Relaxed structures from a DFT study of Ru-Si divacancy in Ru2Si (Pnma)

They can include metastable forms and reference structures, such as a clean host or a free molecule. Learned potentials proposed many of the starting structures, and made any amorphous part.

A periodic cell (Ru63Si31), relaxed in r2SCAN:
94
Lattice="0 -8.0107 7.3918 0 8.0107 7.3918 -10.5297 0 7.3918" pbc="T T T"
Si -1.024 0.977 2.961
Ru -1.739 -1.021 4.152
Ru -1.729 2.979 4.197
Si -4.185 -1.005 4.477
Ru -0.096 -3.027 5.242
Ru -5.34 1.026 5.226
Ru -0.106 4.996 5.193
Ru -0.069 0.985 5.263
Ru -2.737 -3.021 5.804
Ru -2.717 0.978 5.795
Si -1.604 -5.016 6.651
Si -6.832 -1.031 6.684
Si -1.617 -1.031 6.655
Si -1.596 2.965 6.665
Ru -4.383 -1.016 6.902
Ru -4.382 2.993 6.877
Ru -0.909 4.987 7.793
Ru -0.928 -6.993 7.866
Ru -6.138 -3.049 7.863
Ru -0.905 -3.021 7.854
Ru -0.93 0.947 7.884
Ru -6.137 1.001 7.858
Si -3.71 -3.019 8.138
Si -8.988 0.99 8.113
Si -3.682 0.969 8.087
Si -3.684 5.013 8.07
Ru -2.573 3.026 8.924
Ru -2.552 6.987 8.943
Ru -2.568 -4.98 8.983
Ru -2.602 -1.064 9.05
Ru -7.784 -1.014 8.969
Ru -7.825 2.99 8.959
Ru -5.191 -4.953 9.546
Ru -10.423 -1.021 9.495
Ru -5.186 2.962 9.496
Si -1.285 -3.043 10.291
Si -6.386 -2.943 10.275
Si -6.308 0.903 10.287
Si -6.311 4.983 10.332
Si -1.077 4.987 10.324
Si -0.973 1.017 10.354
Ru -3.494 -7.016 10.581
Ru -8.802 -3.005 10.594
Ru -8.769 0.974 10.602
Ru -3.476 1.019 10.558
Ru -3.525 5.008 10.585
Ru -7.06 -5.02 11.547
Ru -6.956 -1.017 11.544
Ru -1.677 -1.01 11.533
Ru -6.99 2.958 11.545
Ru -1.782 2.973 11.571
Ru -7.03 6.994 11.568
Si -9.495 -5.02 11.793
Si -4.122 -4.969 11.757
Ru -4.169 -1.113 11.758
Si -9.438 -1.017 11.819
Si -9.454 2.99 11.79
Si -4.232 3.021 11.798
Ru -5.387 -3.105 12.585
Ru -5.337 0.97 12.604
Ru -5.368 4.994 12.641
Ru -0.09 0.987 12.655
Ru -2.795 -2.947 13.098
Ru -2.762 0.899 13.144
Ru -7.975 -7.034 13.206
Ru -7.989 -3.035 13.215
Ru -7.961 1.002 13.22
Ru -7.997 4.985 13.197
Si -6.851 -5.049 14.058
Si -6.846 -1.001 14.055
Si -1.575 -1.004 14.051
Si -6.852 3.014 14.064
Ru -9.663 -5.025 14.281
Ru -9.672 -1.017 14.269
Ru -4.403 -1.015 14.268
Ru -9.68 2.983 14.273
Ru -4.378 2.973 14.286
Ru -9.659 7.002 14.279
Ru -6.14 -3.033 15.249
Ru -6.129 1.028 15.298
Si -8.99 -3.019 15.507
Si -8.995 0.981 15.491
Si -3.687 0.976 15.496
Si -8.981 4.997 15.493
Ru -7.824 -1.014 16.331
Ru -7.846 2.995 16.352
Ru -10.462 -5.005 16.909
Ru -10.473 -1.061 16.886
Ru -5.181 -1.011 16.932
Ru -10.467 3.018 16.883
Si -6.342 0.99 17.743
Ru -8.744 -3.021 17.98
Ru -8.809 0.988 17.976
Si -9.472 -1.018 19.179

A periodic cell (Ru63Si31), relaxed in r2SCAN:
94
Lattice="0 -8.0107 7.3918 0 8.0107 7.3918 -10.5297 0 7.3918" pbc="T T T"
Si -1.011 0.97 2.992
Ru -1.763 -1.005 4.205
Ru -1.655 2.962 4.25
Si -4.244 -0.996 4.451
Ru -0.093 5.02 5.208
Ru -0.102 -2.995 5.279
Ru -5.317 1.046 5.282
Ru -0.058 0.985 5.295
Ru -2.76 -2.984 5.874
Ru -2.694 0.967 5.882
Si -6.797 -0.998 6.646
Si -1.623 -4.968 6.715
Si -1.625 2.993 6.734
Si -1.641 -1.036 6.752
Ru -4.377 3.016 6.913
Ru -4.352 -0.991 7.002
Ru -0.887 5.029 7.826
Ru -0.87 -6.986 7.888
Ru -6.082 -2.979 7.874
Ru -0.875 -3.007 7.906
Ru -6.144 0.977 7.93
Ru -0.885 0.977 7.936
Si -8.939 1.006 8.115
Si -3.66 5.021 8.107
Si -3.704 1.013 8.158
Ru -3.539 -2.906 8.47
Ru -7.803 3.011 8.947
Ru -7.787 -1.03 8.963
Ru -2.547 3.039 8.997
Ru -2.537 7 8.971
Ru -2.478 -5.078 9.086
Ru -5.14 -1.061 9.516
Ru -10.438 -0.997 9.515
Ru -0.003 -1.039 9.529
Ru -5.171 3.042 9.511
Ru -5.108 -4.812 9.602
Si -6.48 -2.965 10.316
Si -1.396 -3.019 10.309
Si -6.318 5.025 10.307
Si -1.061 5.022 10.343
Si -6.284 1.045 10.41
Si -1.051 1.031 10.396
Ru -3.5 -7.005 10.631
Ru -8.843 -2.998 10.614
Ru -8.757 1.001 10.602
Ru -3.516 1.012 10.581
Ru -3.509 5.013 10.643
Ru -7.059 -5.016 11.561
Ru -7.028 -0.954 11.584
Ru -1.733 -0.981 11.585
Ru -6.996 3.03 11.571
Ru -1.75 3.029 11.6
Ru -7.003 7.009 11.578
Si -9.49 -5.007 11.832
Si -4.04 -4.953 11.843
Si -9.467 -0.993 11.832
Si -4.117 -1.04 11.784
Si -9.439 3.004 11.829
Si -4.208 2.981 11.846
Ru -5.309 -3.02 12.488
Ru -5.314 1.002 12.686
Ru -0.07 0.994 12.672
Ru -5.362 4.991 12.657
Ru -7.962 -7.006 13.218
Ru -7.968 -2.986 13.204
Ru -2.715 -3.009 13.185
Ru -7.956 1.036 13.235
Ru -2.711 1.054 13.24
Ru -7.986 4.996 13.224
Si -6.818 -5.023 14.037
Si -1.557 -0.969 14.017
Si -6.775 3.025 14.045
Si -6.832 -0.938 14.088
Ru -9.674 -5.003 14.302
Ru -9.677 -1.001 14.308
Ru -4.383 -1.011 14.269
Ru -9.706 2.999 14.298
Ru -9.638 7.02 14.302
Ru -4.312 3.069 14.46
Ru -6.128 -2.988 15.186
Ru -6.111 1.069 15.348
Si -8.924 -3.007 15.495
Si -8.946 1.017 15.498
Si -3.683 0.963 15.524
Si -8.97 5.009 15.5
Ru -7.809 3.05 16.337
Ru -7.856 -0.993 16.362
Ru -5.178 -1.004 16.903
Ru -10.446 3.025 16.916
Ru -10.428 -4.98 16.952
Si -6.293 1.004 17.795
Ru -8.74 -3.002 17.992
Ru -8.778 1.014 17.982
Si -9.461 -0.997 19.184
